Relaxed structures from a DFT study of S at the coincidence interface of Ir(111) with N-terminated TiN(111)

They can include metastable forms and reference structures, such as a clean host or a free molecule. Learned potentials proposed many of the starting structures, and made any amorphous part.

A periodic cell (Ir93N52STi39), relaxed in r2SCAN with the first 42 atoms held:
185
Lattice="10.8748 0 0 -5.4374 9.4178 0 0.0246 1.0838 21.7513" pbc="T T T"
Ti 7.55 0.943 17.796
Ti -0.409 1.743 17.827
Ti 2.505 2.425 17.762
Ti 5.468 3.04 17.786
Ti 0.479 4.67 17.812
Ti 3.389 5.272 17.8
Ti 1.255 7.512 17.805
Ti 4.16 8.182 17.803
Ti -3.866 8.955 17.81
Ti -0.899 9.644 17.826
Ti 8.428 3.881 17.874
Ti 6.262 5.952 17.871
Ti -1.74 6.808 17.893
N 5.825 1.366 18.747
N 0.884 2.955 18.691
N 3.794 3.553 18.684
N -2.586 10.158 18.69
N 8.801 2.199 18.814
N 6.695 4.219 18.769
N -1.159 5.136 18.775
N 1.765 5.807 18.752
N 4.616 6.474 18.802
N -3.465 7.292 18.777
N -0.461 7.974 18.8
N 5.375 9.483 18.754
N 2.506 8.688 18.97
Ir 9.23 3.09 20.644
Ir 5.172 5.687 20.643
Ir -1.414 7.909 20.645
Ir 1.109 3.146 20.675
Ir 3.842 3.274 20.67
Ir 6.533 3.368 20.664
Ir -0.319 5.431 20.665
Ir 2.393 5.567 20.666
Ir 1.184 7.924 20.712
Ir 3.858 7.929 20.713
Ir 6.763 7.881 20.669
Ir 2.51 10.25 20.707
Ir 5.287 10.157 20.667
Ir -2.848 10.258 20.674
Ir -0.138 10.369 20.663
Ir 7.953 5.562 20.823
Ir -0.237 1.321 1.108
Ir 7.883 1.33 1.098
Ir 2.485 1.35 1.094
Ir 5.179 1.381 1.101
Ir -1.605 3.655 1.141
Ir 1.103 3.676 1.1
Ir 3.814 3.72 1.101
Ir 6.518 3.732 1.138
Ir -0.204 6.037 1.103
Ir 2.475 6.045 1.131
Ir -2.897 6.079 1.144
Ir 5.213 6.088 1.098
Ir -4.265 8.412 1.106
Ir -1.561 8.424 1.109
Ir 1.118 8.417 1.128
Ir 3.86 8.403 1.127
Ir 1.115 0.582 3.323
Ir 3.821 0.579 3.333
Ir 6.55 0.571 3.307
Ir 9.276 0.568 3.306
Ir -0.252 2.922 3.324
Ir 2.465 2.935 3.318
Ir 5.182 2.928 3.312
Ir 7.91 2.918 3.324
Ir -1.594 5.279 3.34
Ir 1.118 5.282 3.333
Ir 3.844 5.302 3.31
Ir 6.571 5.281 3.315
Ir -2.956 7.636 3.343
Ir -0.231 7.644 3.341
Ir 2.49 7.642 3.321
Ir 5.214 7.642 3.31
Ir 6.519 2.146 5.503
Ir 9.267 2.149 5.539
Ir 3.808 2.155 5.537
Ir -0.219 4.512 5.537
Ir 2.487 4.53 5.526
Ir 5.186 4.503 5.498
Ir 7.935 4.507 5.536
Ir 6.568 6.846 5.542
Ir -1.595 6.859 5.546
Ir 1.125 6.869 5.544
Ir -0.268 9.209 5.543
Ir 2.463 9.207 5.524
Ir 5.196 9.217 5.543
Ir 1.114 2.157 5.551
Ir 3.851 6.865 5.558
Ir -2.982 9.213 5.56
Ir 5.097 1.367 7.72
Ir 7.883 1.352 7.66
Ir -1.518 3.737 7.728
Ir 3.86 3.745 7.717
Ir 6.516 3.706 7.665
Ir 5.203 6.005 7.731
Ir 3.841 8.438 7.744
Ir -0.269 1.39 7.775
Ir 2.412 1.41 7.784
Ir 1.195 3.796 7.772
Ir -2.933 6.033 7.783
Ir -0.213 6.112 7.775
Ir 2.519 6.136 7.774
Ir -4.364 8.398 7.773
Ir -1.662 8.44 7.787
Ir 1.088 8.459 7.762
S 7.228 2.761 9.57
Ir 2.811 3.189 9.912
Ir -1.46 5.248 9.922
Ir 1.24 5.459 9.933
Ir 5.065 7.259 9.935
Ir -3.088 7.542 9.948
Ir -0.288 7.747 9.928
Ir 3.524 0.604 9.962
Ir 6.267 0.738 9.968
Ir 9.025 1.276 10.04
Ir 0.133 2.954 9.974
Ir 6.74 5.013 9.97
Ir 2.511 8.023 9.959
Ir -4.773 9.736 10.002
N 3.746 3.589 11.671
N 5.949 1.394 11.85
N 0.797 2.851 11.844
N 1.661 5.732 11.848
N 4.646 6.531 11.759
N 2.993 0.661 11.874
N 8.767 2.097 11.876
N 6.7 4.331 11.871
N -1.277 5.053 11.893
N -3.309 7.253 11.911
N -0.376 7.899 11.916
N 2.539 8.607 11.864
N 5.492 9.392 11.865
Ti 4.254 1.906 12.644
Ti 4.98 4.813 12.632
Ti 2.092 4.031 12.72
Ti 2.951 6.934 12.73
Ti 1.305 1.153 12.772
Ti -0.867 3.327 12.774
Ti 7.927 5.543 12.792
Ti 0.011 6.203 12.812
Ti 5.878 7.713 12.817
Ti -2.024 8.405 12.814
Ti 0.888 9.122 12.789
Ti 3.787 9.865 12.778
Ti 7.119 2.654 12.886
N 7.546 0.917 14.13
N -0.412 1.668 14.121
N 2.522 2.396 14.075
N 5.431 3.106 14.066
N 8.38 3.838 14.124
N 0.429 4.561 14.121
N 3.378 5.283 14.065
N 6.287 6.014 14.124
N 1.272 7.446 14.131
N 4.205 8.176 14.113
N -3.749 8.914 14.137
N -0.815 9.632 14.12
N -1.666 6.735 14.156
Ti 3.812 3.598 15.226
Ti 5.864 1.376 15.303
Ti 8.768 2.136 15.333
Ti 0.824 2.902 15.281
Ti 6.701 4.325 15.317
Ti -1.269 5.05 15.326
Ti 1.723 5.782 15.295
Ti 4.628 6.503 15.305
Ti -3.345 7.235 15.34
Ti -0.384 7.925 15.34
Ti 2.538 8.658 15.304
Ti 5.421 9.419 15.311
Ti -2.5 10.127 15.273
N 4.189 1.904 16.445
N 2.111 4.094 16.444
N 1.251 1.203 16.456
N 7.118 2.623 16.498
N -0.83 3.373 16.494
N 5.028 4.806 16.478
N 7.948 5.541 16.539
N 0.03 6.275 16.501
N 2.943 6.984 16.506
N 5.841 7.715 16.501
N -2.088 8.434 16.493
N 0.85 9.152 16.514
N 3.764 9.882 16.52

A periodic cell (Ir92N52STi39), relaxed in r2SCAN with the first 42 atoms held:
184
Lattice="10.8748 0 0 -5.4374 9.4178 0 0.0246 1.0838 21.7513" pbc="T T T"
Ti 7.55 0.943 17.796
Ti -0.409 1.743 17.827
Ti 2.505 2.425 17.762
Ti 5.468 3.04 17.786
Ti 0.479 4.67 17.812
Ti 3.389 5.272 17.8
Ti 1.255 7.512 17.805
Ti 4.16 8.182 17.803
Ti -3.866 8.955 17.81
Ti -0.899 9.644 17.826
Ti 8.428 3.881 17.874
Ti 6.262 5.952 17.871
Ti -1.74 6.808 17.893
N 5.825 1.366 18.747
N 0.884 2.955 18.691
N 3.794 3.553 18.684
N -2.586 10.158 18.69
N 8.801 2.199 18.814
N 6.695 4.219 18.769
N -1.159 5.136 18.775
N 1.765 5.807 18.752
N 4.616 6.474 18.802
N -3.465 7.292 18.777
N -0.461 7.974 18.8
N 5.375 9.483 18.754
N 2.506 8.688 18.97
Ir 9.23 3.09 20.644
Ir 5.172 5.687 20.643
Ir -1.414 7.909 20.645
Ir 1.109 3.146 20.675
Ir 3.842 3.274 20.67
Ir 6.533 3.368 20.664
Ir -0.319 5.431 20.665
Ir 2.393 5.567 20.666
Ir 1.184 7.924 20.712
Ir 3.858 7.929 20.713
Ir 6.763 7.881 20.669
Ir 2.51 10.25 20.707
Ir 5.287 10.157 20.667
Ir -2.848 10.258 20.674
Ir -0.138 10.369 20.663
Ir 7.953 5.562 20.823
Ir -0.226 1.301 1.114
Ir 2.494 1.337 1.102
Ir 7.899 1.314 1.106
Ir 5.191 1.365 1.109
Ir -1.593 3.635 1.144
Ir 1.111 3.654 1.11
Ir 3.83 3.701 1.112
Ir 6.53 3.713 1.146
Ir -0.195 6.022 1.108
Ir 2.491 6.023 1.136
Ir -2.887 6.061 1.149
Ir 5.225 6.071 1.103
Ir -4.257 8.399 1.109
Ir -1.553 8.409 1.115
Ir 1.129 8.402 1.135
Ir 3.872 8.392 1.133
Ir 1.14 0.547 3.339
Ir 6.572 0.541 3.314
Ir 9.286 0.531 3.337
Ir 3.847 0.553 3.339
Ir -0.233 2.9 3.339
Ir 2.489 2.904 3.332
Ir 5.22 2.894 3.347
Ir 7.927 2.889 3.337
Ir 6.588 5.25 3.329
Ir 1.146 5.252 3.325
Ir 3.871 5.263 3.335
Ir -2.937 7.604 3.345
Ir 2.508 7.604 3.316
Ir 5.231 7.607 3.314
Ir -1.581 5.248 3.354
Ir -0.21 7.613 3.35
Ir -0.203 4.457 5.543
Ir 2.514 4.477 5.54
Ir 5.23 4.456 5.549
Ir 1.15 6.825 5.549
Ir 1.136 2.121 5.55
Ir 3.85 2.111 5.561
Ir 6.566 2.1 5.563
Ir 9.296 2.099 5.555
Ir 7.955 4.449 5.567
Ir -1.567 6.823 5.551
Ir 3.877 6.814 5.558
Ir 6.592 6.806 5.553
Ir -2.957 9.186 5.554
Ir -0.231 9.175 5.554
Ir 2.503 9.173 5.553
Ir 5.217 9.166 5.555
Ir 3.902 3.687 7.748
Ir -0.193 6.048 7.747
Ir 1.133 8.411 7.748
Ir -0.236 1.322 7.771
Ir 5.181 1.33 7.775
Ir 7.927 1.287 7.779
Ir 2.453 1.371 7.773
Ir -1.535 3.643 7.767
Ir 6.592 3.629 7.785
Ir 1.213 3.741 7.775
Ir -2.891 5.995 7.768
Ir 5.245 5.956 7.769
Ir 2.537 6.086 7.772
Ir -4.312 8.364 7.775
Ir -1.595 8.389 7.75
Ir 3.888 8.385 7.769
Ir 6.408 0.654 9.94
Ir 8.158 2.686 9.938
Ir 0.038 2.916 9.934
Ir 2.769 3.155 9.933
Ir 6.707 5.05 9.924
Ir -1.484 5.18 9.915
Ir 1.251 5.431 9.907
Ir 5.109 7.31 9.948
Ir -2.999 7.481 9.935
Ir 2.537 7.824 9.926
Ir 3.504 0.61 9.98
Ir -4.654 9.774 9.964
S -0.639 8.176 10.314
N 3.714 3.629 11.666
N 4.615 6.562 11.746
N 2.514 8.681 11.734
N 5.9 1.399 11.772
N 8.741 2.166 11.779
N 0.766 2.887 11.809
N 6.656 4.41 11.8
N 1.589 5.794 11.822
N 5.422 9.46 11.762
N 2.97 0.65 11.906
N -1.282 5.131 11.892
N -3.291 7.301 11.91
N -0.447 7.97 11.938
Ti 4.213 1.933 12.598
Ti 4.937 4.854 12.644
Ti 1.252 1.187 12.749
Ti 7.082 2.696 12.71
Ti 2.047 4.082 12.683
Ti 2.908 7.003 12.71
Ti 5.846 7.762 12.75
Ti -0.895 3.387 12.752
Ti 7.9 5.594 12.787
Ti 0.899 9.195 12.832
Ti 3.758 9.916 12.785
Ti -0.014 6.237 12.901
Ti -2.111 8.457 13.008
N 5.422 3.134 14.043
N 3.348 5.315 14.043
N 7.534 0.969 14.08
N -0.442 1.708 14.078
N 2.5 2.429 14.063
N 8.344 3.87 14.105
N 0.404 4.584 14.108
N 6.265 6.044 14.106
N 1.258 7.492 14.111
N 4.18 8.211 14.068
N -3.799 8.954 14.128
N -0.824 9.672 14.135
N -1.683 6.755 14.174
Ti 3.777 3.628 15.216
Ti 5.848 1.409 15.267
Ti 8.738 2.152 15.292
Ti 0.79 2.93 15.256
Ti 6.679 4.341 15.293
Ti -1.284 5.092 15.337
Ti 1.72 5.811 15.29
Ti 4.609 6.545 15.274
Ti -3.367 7.249 15.344
Ti 2.522 8.675 15.294
Ti 5.42 9.44 15.281
Ti -2.515 10.174 15.29
Ti -0.393 7.954 15.368
N 4.178 1.934 16.441
N 2.104 4.109 16.436
N 1.233 1.224 16.451
N 7.109 2.645 16.482
N -0.846 3.384 16.484
N 5.018 4.821 16.457
N 7.928 5.546 16.536
N 0.015 6.288 16.507
N 2.937 7.004 16.502
N 5.82 7.734 16.498
N -2.104 8.456 16.5
N 0.846 9.174 16.511
N 3.751 9.903 16.504

A slab (Ir93N52STi39), relaxed in r2SCAN with the first 42 atoms held:
185
Lattice="10.8748 0 0 -5.4374 9.4178 0 0 0 32.82" pbc="T T F"
Ti 7.55 0.943 12.436
Ti 2.505 2.425 12.401
Ti 5.468 3.04 12.425
Ti 3.389 5.272 12.439
Ti 1.255 7.512 12.445
Ti 4.16 8.182 12.442
Ti -3.866 8.955 12.449
Ti 4.538 0.226 12.466
Ti -0.409 1.743 12.467
Ti 8.428 3.881 12.514
Ti 0.479 4.67 12.451
Ti 6.262 5.952 12.511
Ti -1.74 6.808 12.533
N 2.851 0.74 13.329
N 0.884 2.955 13.33
N 3.794 3.553 13.324
N 10.812 0.065 13.394
N 5.825 1.366 13.387
N 6.695 4.219 13.409
N -1.159 5.136 13.415
N 1.765 5.807 13.392
N 4.616 6.474 13.442
N -3.465 7.292 13.416
N -0.461 7.974 13.44
N 8.801 2.199 13.454
N 2.506 8.688 13.609
Ir -0.15 0.739 15.307
Ir 2.589 0.84 15.314
Ir 7.947 0.832 15.347
Ir 5.299 0.951 15.302
Ir -1.645 3.09 15.284
Ir 1.109 3.146 15.314
Ir 3.842 3.274 15.309
Ir 6.533 3.368 15.304
Ir -0.319 5.431 15.304
Ir 2.393 5.567 15.305
Ir 5.172 5.687 15.282
Ir -4.112 7.881 15.308
Ir -1.414 7.909 15.284
Ir 1.184 7.924 15.351
Ir 3.858 7.929 15.352
Ir -2.922 5.562 15.462
N 2.925 0.716 6.503
N 5.857 1.442 6.51
N 8.781 2.174 6.516
N 0.831 2.898 6.504
N 3.768 3.619 6.5
N 6.696 4.344 6.517
N -1.258 5.071 6.519
N 1.671 5.795 6.51
N 4.605 6.518 6.514
N -3.348 7.238 6.519
N -0.422 7.961 6.516
N 2.509 8.69 6.512
N 5.434 9.414 6.511
Ti 1.253 1.207 7.239
Ti 4.18 1.926 7.234
Ti 2.092 4.101 7.235
Ti 5.021 4.828 7.249
Ti 2.932 7 7.25
Ti 9.198 0.483 7.252
Ti 7.104 2.654 7.256
Ti -0.841 3.379 7.255
Ti -2.928 5.551 7.268
Ti 0.001 6.27 7.261
Ti 5.859 7.729 7.259
Ti -2.091 8.445 7.256
Ti 0.834 9.167 7.251
N 4.594 0.233 8.786
N 7.529 0.962 8.792
N -0.42 1.693 8.786
N 2.508 2.411 8.777
N 5.444 3.137 8.788
N 8.366 3.869 8.807
N 0.41 4.591 8.793
N 3.35 5.306 8.782
N 6.28 6.03 8.807
N -1.681 6.755 8.811
N 1.252 7.483 8.793
N 4.181 8.206 8.792
N -3.767 8.923 8.794
Ti 10.839 0.026 9.909
Ti 2.919 0.706 9.874
Ti 5.849 1.399 9.902
Ti 8.75 2.167 9.927
Ti 0.819 2.911 9.877
Ti 3.782 3.62 9.865
Ti 6.695 4.334 9.918
Ti -1.253 5.077 9.928
Ti 1.712 5.805 9.905
Ti 4.616 6.544 9.922
Ti -3.357 7.245 9.926
Ti -0.402 7.939 9.931
Ti 2.51 8.685 9.914
N 9.194 0.479 11.138
N 1.239 1.211 11.084
N 4.182 1.914 11.077
N 7.116 2.635 11.123
N -0.84 3.385 11.118
N 2.102 4.109 11.08
N 5.026 4.821 11.108
N 0.012 6.288 11.13
N 2.932 7.006 11.136
N 5.836 7.729 11.127
N -2.101 8.445 11.119
N 0.84 9.166 11.138
N -2.929 5.551 11.16
Ir 1.196 0.066 17.503
Ir 3.901 0.08 17.518
Ir 6.589 0.081 17.528
Ir 9.326 0.065 17.527
Ir -0.204 2.394 17.506
Ir 2.517 2.421 17.496
Ir 7.92 2.41 17.501
Ir 5.213 2.455 17.503
Ir -1.57 4.727 17.544
Ir 1.135 4.746 17.504
Ir 3.849 4.791 17.507
Ir 6.553 4.806 17.538
Ir -2.877 7.149 17.546
Ir -0.174 7.115 17.515
Ir 2.507 7.117 17.53
Ir 5.238 7.163 17.499
Ir 1.159 1.635 19.723
Ir 3.872 1.645 19.745
Ir 6.588 1.644 19.716
Ir 9.309 1.63 19.725
Ir -0.21 3.987 19.727
Ir 2.512 3.987 19.735
Ir 5.232 3.996 19.743
Ir 7.947 3.99 19.731
Ir -1.568 6.348 19.746
Ir 1.159 6.339 19.734
Ir 6.587 6.345 19.732
Ir 3.871 6.351 19.734
Ir -2.92 8.693 19.743
Ir -0.191 8.709 19.746
Ir 2.518 8.697 19.721
Ir 5.239 8.699 19.714
Ir -0.213 0.853 21.943
Ir 7.956 0.85 21.949
Ir 1.156 3.208 21.946
Ir 6.583 3.212 21.949
Ir 2.507 0.863 21.967
Ir 5.246 0.856 21.964
Ir -1.57 3.204 21.963
Ir 3.873 3.2 21.975
Ir -0.201 5.548 21.957
Ir -2.922 5.558 21.956
Ir 2.511 5.567 21.967
Ir 5.237 5.561 21.971
Ir -4.277 7.919 21.95
Ir -1.564 7.905 21.979
Ir 1.163 7.918 21.966
Ir 3.877 7.908 21.954
Ir 3.888 0.071 24.135
Ir -1.578 4.769 24.143
Ir 1.177 4.783 24.146
Ir -2.923 7.142 24.148
Ir 1.146 0.063 24.157
Ir 6.598 0.079 24.168
Ir 9.314 0.069 24.171
Ir -0.231 2.397 24.174
Ir 2.539 2.42 24.16
Ir 7.949 2.412 24.167
Ir 5.225 2.457 24.217
Ir 3.881 4.779 24.195
Ir 6.543 4.771 24.194
Ir 2.548 7.108 24.192
Ir 5.21 7.092 24.188
Ir -0.197 7.156 24.157
Ir 1.117 1.622 26.286
Ir 6.68 1.681 26.287
Ir 2.385 3.919 26.29
Ir 7.918 3.948 26.279
Ir -0.221 4.022 26.291
Ir -1.557 6.294 26.318
Ir 1.119 6.316 26.299
Ir 6.696 6.394 26.291
Ir 2.579 8.703 26.284
Ir 5.181 8.69 26.289
Ir 3.841 1.669 26.351
Ir -2.964 8.689 26.424
Ir -0.108 8.681 26.417
S 3.925 0.101 28.019

A slab (Ir92N52STi39), relaxed in r2SCAN with the first 42 atoms held:
184
Lattice="10.8748 0 0 -5.4374 9.4178 0 0 0 32.82" pbc="T T F"
Ti 7.55 0.943 12.436
Ti 2.505 2.425 12.401
Ti 5.468 3.04 12.425
Ti 3.389 5.272 12.439
Ti 1.255 7.512 12.445
Ti 4.16 8.182 12.442
Ti -3.866 8.955 12.449
Ti 4.538 0.226 12.466
Ti -0.409 1.743 12.467
Ti 8.428 3.881 12.514
Ti 0.479 4.67 12.451
Ti 6.262 5.952 12.511
Ti -1.74 6.808 12.533
N 2.851 0.74 13.329
N 0.884 2.955 13.33
N 3.794 3.553 13.324
N 10.812 0.065 13.394
N 5.825 1.366 13.387
N 6.695 4.219 13.409
N -1.159 5.136 13.415
N 1.765 5.807 13.392
N 4.616 6.474 13.442
N -3.465 7.292 13.416
N -0.461 7.974 13.44
N 8.801 2.199 13.454
N 2.506 8.688 13.609
Ir -0.15 0.739 15.307
Ir 2.589 0.84 15.314
Ir 7.947 0.832 15.347
Ir 5.299 0.951 15.302
Ir -1.645 3.09 15.284
Ir 1.109 3.146 15.314
Ir 3.842 3.274 15.309
Ir 6.533 3.368 15.304
Ir -0.319 5.431 15.304
Ir 2.393 5.567 15.305
Ir 5.172 5.687 15.282
Ir -4.112 7.881 15.308
Ir -1.414 7.909 15.284
Ir 1.184 7.924 15.351
Ir 3.858 7.929 15.352
Ir -2.922 5.562 15.462
N 2.924 0.715 6.503
N 5.857 1.442 6.509
N 8.78 2.173 6.516
N 0.831 2.898 6.503
N 3.767 3.619 6.5
N 6.696 4.344 6.516
N -1.259 5.071 6.519
N 1.671 5.795 6.51
N 4.605 6.517 6.514
N -3.348 7.237 6.519
N -0.422 7.96 6.517
N 2.508 8.689 6.511
N 5.434 9.413 6.511
Ti 1.253 1.207 7.238
Ti 4.18 1.926 7.234
Ti 2.092 4.101 7.235
Ti 5.02 4.828 7.249
Ti 2.931 6.999 7.25
Ti 9.198 0.482 7.251
Ti 7.103 2.653 7.256
Ti -0.842 3.379 7.255
Ti -2.929 5.551 7.267
Ti 0 6.269 7.26
Ti 5.859 7.729 7.258
Ti -2.092 8.445 7.256
Ti 0.834 9.167 7.251
N 4.594 0.233 8.786
N 7.529 0.961 8.792
N -0.42 1.693 8.786
N 2.507 2.411 8.777
N 5.444 3.137 8.787
N 8.366 3.868 8.807
N 0.41 4.59 8.793
N 3.35 5.306 8.782
N 6.28 6.03 8.806
N -1.682 6.755 8.811
N 1.251 7.483 8.793
N 4.181 8.206 8.792
N -3.767 8.923 8.793
Ti 10.839 0.026 9.908
Ti 2.919 0.705 9.874
Ti 5.849 1.399 9.902
Ti 8.75 2.166 9.927
Ti 0.819 2.911 9.876
Ti 3.782 3.62 9.864
Ti 6.695 4.334 9.918
Ti -1.253 5.077 9.927
Ti 1.712 5.805 9.905
Ti 4.616 6.544 9.922
Ti -3.357 7.244 9.926
Ti -0.401 7.939 9.931
Ti 2.51 8.685 9.914
N 9.194 0.479 11.139
N 1.239 1.211 11.084
N 4.182 1.914 11.077
N 7.115 2.634 11.123
N -0.84 3.384 11.118
N 2.101 4.108 11.08
N 5.026 4.822 11.108
N 0.012 6.287 11.129
N 2.932 7.006 11.136
N 5.837 7.729 11.126
N -2.102 8.445 11.119
N 0.84 9.165 11.138
N -2.93 5.55 11.159
Ir 1.196 0.066 17.503
Ir 3.902 0.076 17.516
Ir 6.591 0.082 17.527
Ir 9.327 0.066 17.526
Ir -0.203 2.394 17.503
Ir 2.517 2.419 17.494
Ir 7.92 2.41 17.498
Ir 5.215 2.456 17.501
Ir -1.57 4.727 17.542
Ir 1.134 4.746 17.502
Ir 3.849 4.79 17.506
Ir 6.555 4.81 17.545
Ir -0.176 7.114 17.513
Ir 2.508 7.117 17.53
Ir 5.243 7.161 17.506
Ir -2.871 7.149 17.555
Ir 1.157 1.643 19.727
Ir 3.873 1.649 19.738
Ir 6.593 1.644 19.714
Ir 9.312 1.634 19.723
Ir -0.204 3.982 19.728
Ir 2.51 3.987 19.737
Ir 5.235 3.994 19.738
Ir 7.954 3.983 19.733
Ir 1.161 6.337 19.73
Ir 6.585 6.341 19.748
Ir 3.87 6.352 19.727
Ir -2.921 8.704 19.746
Ir -0.192 8.705 19.737
Ir 2.52 8.701 19.718
Ir 5.237 8.707 19.715
Ir -1.558 6.336 19.756
Ir 5.239 0.849 21.949
Ir -4.28 7.912 21.94
Ir -0.201 0.854 21.958
Ir 2.513 0.853 21.957
Ir 7.959 0.855 21.952
Ir -1.564 3.208 21.964
Ir 1.172 3.21 21.962
Ir 3.873 3.196 21.964
Ir 6.581 3.208 21.954
Ir -2.93 5.563 21.954
Ir -0.204 5.551 21.958
Ir 2.51 5.569 21.959
Ir 5.237 5.564 21.97
Ir -1.562 7.912 21.988
Ir 1.162 7.918 21.954
Ir 3.876 7.91 21.953
Ir 1.138 0.087 24.15
Ir 3.877 0.078 24.13
Ir 6.615 0.08 24.14
Ir 3.872 4.776 24.131
Ir -2.925 7.129 24.138
Ir -0.191 7.124 24.127
Ir 9.318 0.075 24.171
Ir -0.191 2.43 24.181
Ir 7.958 2.422 24.176
Ir 2.522 2.468 24.225
Ir 5.212 2.47 24.193
Ir -1.561 4.749 24.155
Ir 1.197 4.761 24.209
Ir 6.546 4.769 24.193
Ir 2.549 7.09 24.189
Ir 5.208 7.1 24.186
Ir 3.92 1.506 26.296
Ir 6.619 1.672 26.276
Ir 7.897 3.968 26.28
Ir -1.57 6.346 26.313
Ir 1.067 6.449 26.293
Ir 6.696 6.408 26.282
Ir -2.924 8.692 26.315
Ir -0.168 8.72 26.316
Ir 2.561 8.705 26.276
Ir 5.185 8.666 26.279
Ir 1.231 1.578 26.375
Ir -0.213 4.086 26.372
S 0.303 2.714 28

A slab (Ir93N52STi39), relaxed in r2SCAN with the first 42 atoms held:
185
Lattice="10.8748 0 0 -5.4374 9.4178 0 0 0 32.82" pbc="T T F"
Ti 7.55 0.943 12.436
Ti 2.505 2.425 12.401
Ti 5.468 3.04 12.425
Ti 3.389 5.272 12.439
Ti 1.255 7.512 12.445
Ti 4.16 8.182 12.442
Ti -3.866 8.955 12.449
Ti 4.538 0.226 12.466
Ti -0.409 1.743 12.467
Ti 8.428 3.881 12.514
Ti 0.479 4.67 12.451
Ti 6.262 5.952 12.511
Ti -1.74 6.808 12.533
N 2.851 0.74 13.329
N 0.884 2.955 13.33
N 3.794 3.553 13.324
N 10.812 0.065 13.394
N 5.825 1.366 13.387
N 6.695 4.219 13.409
N -1.159 5.136 13.415
N 1.765 5.807 13.392
N 4.616 6.474 13.442
N -3.465 7.292 13.416
N -0.461 7.974 13.44
N 8.801 2.199 13.454
N 2.506 8.688 13.609
Ir -0.15 0.739 15.307
Ir 2.589 0.84 15.314
Ir 7.947 0.832 15.347
Ir 5.299 0.951 15.302
Ir -1.645 3.09 15.284
Ir 1.109 3.146 15.314
Ir 3.842 3.274 15.309
Ir 6.533 3.368 15.304
Ir -0.319 5.431 15.304
Ir 2.393 5.567 15.305
Ir 5.172 5.687 15.282
Ir -4.112 7.881 15.308
Ir -1.414 7.909 15.284
Ir 1.184 7.924 15.351
Ir 3.858 7.929 15.352
Ir -2.922 5.562 15.462
S -0.674 2.666 5.322
N 8.972 2.158 6.362
N 0.66 2.794 6.352
N 2.906 0.713 6.513
N 5.882 1.469 6.49
N 3.718 3.611 6.478
N 6.695 4.329 6.496
N 1.662 5.767 6.488
N 4.597 6.496 6.498
N -3.35 7.241 6.511
N -0.411 7.978 6.508
N 2.531 8.686 6.518
N 5.435 9.398 6.545
N -1.272 5.12 6.596
Ti 4.183 1.925 7.238
Ti 7.114 2.684 7.237
Ti 2.05 4.103 7.212
Ti 4.993 4.805 7.247
Ti -2.968 5.586 7.31
Ti 0.012 6.322 7.304
Ti 2.937 6.97 7.259
Ti 5.854 7.693 7.284
Ti -2.081 8.439 7.273
Ti 0.85 9.186 7.259
Ti 9.213 0.38 7.366
Ti 1.276 1.104 7.353
Ti -0.893 3.551 7.508
N 7.556 0.974 8.742
N 2.476 2.409 8.732
N 5.453 3.134 8.733
N 3.332 5.292 8.73
N 4.603 0.242 8.762
N -0.422 1.692 8.806
N 8.358 3.863 8.786
N 0.418 4.587 8.773
N 6.281 6.029 8.778
N -1.685 6.777 8.81
N 1.248 7.478 8.771
N 4.18 8.197 8.76
N -3.77 8.926 8.769
Ti 2.94 0.709 9.898
Ti 5.867 1.395 9.899
Ti 8.762 2.142 9.949
Ti 0.831 2.884 9.911
Ti 3.787 3.61 9.863
Ti 6.707 4.324 9.922
Ti 1.703 5.78 9.904
Ti 4.605 6.541 9.926
Ti -3.361 7.264 9.935
Ti -0.401 7.948 9.939
Ti 2.501 8.669 9.934
Ti 10.835 0.025 9.953
Ti -1.26 5.103 9.984
N 1.247 1.208 11.094
N 4.184 1.916 11.069
N 7.11 2.632 11.122
N -0.84 3.386 11.129
N 2.112 4.105 11.077
N 5.024 4.815 11.095
N 0.012 6.291 11.136
N 2.93 6.998 11.133
N 5.835 7.718 11.129
N -2.1 8.452 11.122
N 0.84 9.166 11.138
N 9.19 0.471 11.151
N -2.932 5.552 11.163
Ir 1.195 0.067 17.503
Ir 3.901 0.079 17.517
Ir 6.59 0.082 17.528
Ir 9.326 0.064 17.526
Ir -0.204 2.393 17.505
Ir 2.516 2.42 17.495
Ir 7.919 2.41 17.498
Ir 5.213 2.455 17.502
Ir -1.57 4.727 17.542
Ir 1.135 4.745 17.504
Ir 3.849 4.79 17.509
Ir 6.552 4.806 17.538
Ir -2.876 7.148 17.547
Ir -0.175 7.113 17.513
Ir 2.506 7.117 17.531
Ir 5.238 7.162 17.5
Ir 1.156 1.636 19.725
Ir 3.873 1.645 19.742
Ir 6.591 1.644 19.716
Ir 9.309 1.632 19.722
Ir -0.21 3.985 19.728
Ir 2.51 3.986 19.735
Ir 5.234 3.995 19.744
Ir 7.948 3.987 19.732
Ir -1.568 6.342 19.748
Ir 1.158 6.337 19.734
Ir 3.871 6.349 19.734
Ir 6.588 6.344 19.732
Ir -2.92 8.692 19.741
Ir -0.189 8.706 19.741
Ir 2.519 8.698 19.721
Ir 5.238 8.699 19.714
Ir -4.278 7.919 21.948
Ir -0.21 0.851 21.95
Ir 2.512 0.858 21.963
Ir 5.243 0.85 21.958
Ir 7.955 0.85 21.954
Ir -1.569 3.201 21.957
Ir 1.163 3.203 21.956
Ir 3.874 3.198 21.972
Ir 6.58 3.209 21.953
Ir -0.2 5.547 21.962
Ir -2.922 5.558 21.962
Ir 2.514 5.567 21.967
Ir 5.235 5.561 21.972
Ir -1.564 7.909 21.976
Ir 1.165 7.918 21.963
Ir 3.878 7.907 21.953
Ir 1.133 0.063 24.147
Ir 3.891 0.067 24.145
Ir 1.175 4.782 24.148
Ir -2.926 7.128 24.139
Ir -0.192 7.138 24.143
Ir 6.608 0.075 24.161
Ir 9.312 0.07 24.175
Ir -0.237 2.402 24.189
Ir 2.531 2.429 24.16
Ir 7.952 2.418 24.179
Ir 5.228 2.463 24.197
Ir -1.579 4.756 24.152
Ir 3.88 4.779 24.199
Ir 6.541 4.77 24.198
Ir 2.55 7.105 24.193
Ir 5.206 7.09 24.192
Ir 1.175 1.598 26.3
Ir 3.845 1.603 26.306
Ir 6.617 1.666 26.286
Ir 2.385 3.914 26.294
Ir -0.227 4.026 26.299
Ir 7.924 3.956 26.29
Ir -1.55 6.343 26.325
Ir 1.113 6.335 26.303
Ir 6.707 6.414 26.292
Ir -2.915 8.708 26.327
Ir -0.168 8.717 26.328
Ir 2.555 8.703 26.286
Ir 5.191 8.693 26.289
